Relaxed structures: Pnma BaH2(011) on F-43m CdTe(110)

1 cell of BaH2(011) on 2 of CdTe(110), with [100] along [001]; the film is strained by +4.3% and −3.2% in the plane and −0.2% along its normal. The learned potential PET-MAD placed the film on the substrate, for up to three pairs of terminations. DFT then relaxed up to 6 Å on each side of the interface, with the rest of the substrate held and the rest of the film rigid, and the same atoms of each slab alone.

The interface (20 Ba, 20 Cd, 40 H and 20 Te atoms), relaxed in r2SCAN+rVV10:
100
Lattice="0 6.5269 0 -9.2304 0 0 0 0 53.76" pbc="T T F"
Te -4.618 5.041 6.93
Te -0.002 5.041 6.93
Cd -6.927 3.733 7.736
Cd -2.311 3.733 7.736
Cd -4.616 6.459 9.35
Cd -0.001 6.459 9.35
Te -6.926 1.579 9.478
Te -2.31 1.579 9.478
Cd -6.923 3.264 11.74
Cd -2.308 3.264 11.74
Te -4.615 4.895 11.74
Te 0 4.895 11.74
Cd -4.615 0 14.048
Cd 0 0 14.048
Te -6.923 1.632 14.048
Te -2.308 1.632 14.048
Cd -6.923 3.264 16.356
Cd -2.308 3.264 16.356
Te -4.615 4.895 16.356
Te 0 4.895 16.356
Cd -4.615 0 18.663
Cd 0 0 18.663
Te -6.923 1.632 18.663
Te -2.308 1.632 18.663
Cd -6.923 3.264 20.971
Cd -2.308 3.264 20.971
Te -4.615 4.895 20.971
Te 0 4.895 20.971
Cd -4.615 0 23.279
Cd 0 0 23.279
Te -6.923 1.632 23.279
Te -2.308 1.632 23.279
Te -9.154 4.873 25.544
Cd -6.852 3.188 25.643
Cd -2.26 3.278 25.559
Te -4.588 4.915 25.612
Cd -0.009 0.003 27.805
Cd -4.57 0.081 27.875
Te -2.257 1.747 27.898
Te -6.931 1.711 28.043
H -0.207 5.507 29.318
H -4.633 5.633 29.477
Ba -2.489 4.16 30.491
Ba -7.106 4.383 30.469
H -7.359 0.228 30.753
H -2.761 1.777 30.919
Ba -0.457 0.91 31.489
Ba -5.099 1.011 31.521
H -4.822 3.649 31.53
H -0.191 4.749 31.63
H -7.564 2.488 32.487
H -2.938 5.998 32.549
H -1.848 2.856 33.143
H -6.481 5.632 33.097
H -0.099 0.333 33.954
H -4.723 1.607 33.989
Ba -4.39 4.191 34.161
Ba -9.008 4.265 34.181
Ba -2.431 0.931 35.091
Ba -7.042 1.007 35.094
H -6.704 3.575 35.287
H -2.101 4.87 35.289
H -0.285 2.401 36.213
H -4.927 6.068 36.212
H -3.917 2.792 36.685
H -8.514 5.65 36.683
H -2.108 0.324 37.607
H -6.732 1.618 37.608
Ba -6.395 4.188 37.8
Ba -1.778 4.266 37.802
Ba -4.439 0.931 38.732
Ba -9.05 1.007 38.736
H -8.712 3.575 38.929
H -4.11 4.87 38.93
H -2.293 2.401 39.854
H -6.936 6.068 39.853
H -5.925 2.792 40.326
H -1.292 5.65 40.324
H -4.116 0.324 41.249
H -8.741 1.618 41.25
Ba -8.404 4.188 41.441
Ba -3.786 4.266 41.444
Ba -6.442 0.881 42.385
Ba -1.818 1.05 42.389
H -1.502 3.649 42.57
H -6.117 4.809 42.564
H -4.307 2.338 43.491
H -8.917 6.115 43.489
H -7.936 2.688 43.936
H -3.317 5.763 43.934
H -6.103 0.162 44.943
H -1.486 1.767 44.945
Ba -5.883 4.132 45.089
Ba -1.267 4.327 45.094
Ba -8.405 0.883 46.039
Ba -3.791 1.049 46.039
H -3.556 3.613 46.214
H -8.166 4.842 46.212
H -6.189 2.099 46.822
H -1.584 6.349 46.832

The strained slab of Pnma BaH2(011) alone (20 Ba and 40 H atoms), relaxed in r2SCAN+rVV10:
60
Lattice="0 6.5269 0 -9.2304 0 0 0 0 30.24" pbc="T T F"
H -0.02 3.127 6.611
H -4.635 5.356 6.61
H -7.265 0.378 7.183
H -2.649 1.575 7.185
Ba -2.412 4.16 7.389
Ba -7.027 4.322 7.388
Ba -4.928 0.87 8.309
Ba -0.311 1.085 8.309
H -4.734 3.443 8.456
H -0.119 5.039 8.458
H -7.509 2.518 9.473
H -2.897 5.964 9.475
H -1.918 2.855 9.885
H -6.534 5.624 9.885
H -0.091 0.406 10.827
H -4.705 1.546 10.825
Ba -4.41 4.157 11.007
Ba -9.02 4.322 11.01
Ba -2.432 0.94 11.944
Ba -7.043 1.016 11.947
H -6.705 3.584 12.14
H -2.102 4.878 12.142
H -0.286 2.409 13.066
H -4.928 6.077 13.065
H -3.917 2.8 13.538
H -8.514 5.659 13.536
H -2.108 0.332 14.46
H -6.733 1.626 14.461
Ba -6.396 4.196 14.653
Ba -1.778 4.274 14.655
Ba -4.44 0.94 15.585
Ba -9.051 1.016 15.589
H -8.713 3.584 15.782
H -4.11 4.878 15.783
H -2.294 2.409 16.707
H -6.936 6.077 16.706
H -5.925 2.8 17.179
H -1.292 5.659 17.177
H -4.117 0.332 18.102
H -8.741 1.626 18.103
Ba -8.404 4.196 18.294
Ba -3.786 4.274 18.297
Ba -6.442 0.89 19.238
Ba -1.818 1.058 19.242
H -1.502 3.657 19.423
H -6.118 4.817 19.417
H -4.307 2.347 20.344
H -8.918 6.123 20.342
H -7.936 2.697 20.789
H -3.317 5.772 20.787
H -6.104 0.171 21.796
H -1.486 1.776 21.798
Ba -5.883 4.141 21.942
Ba -1.267 4.335 21.947
Ba -8.405 0.891 22.892
Ba -3.791 1.058 22.892
H -3.557 3.621 23.067
H -8.166 4.85 23.065
H -6.189 2.108 23.675
H -1.584 6.358 23.685
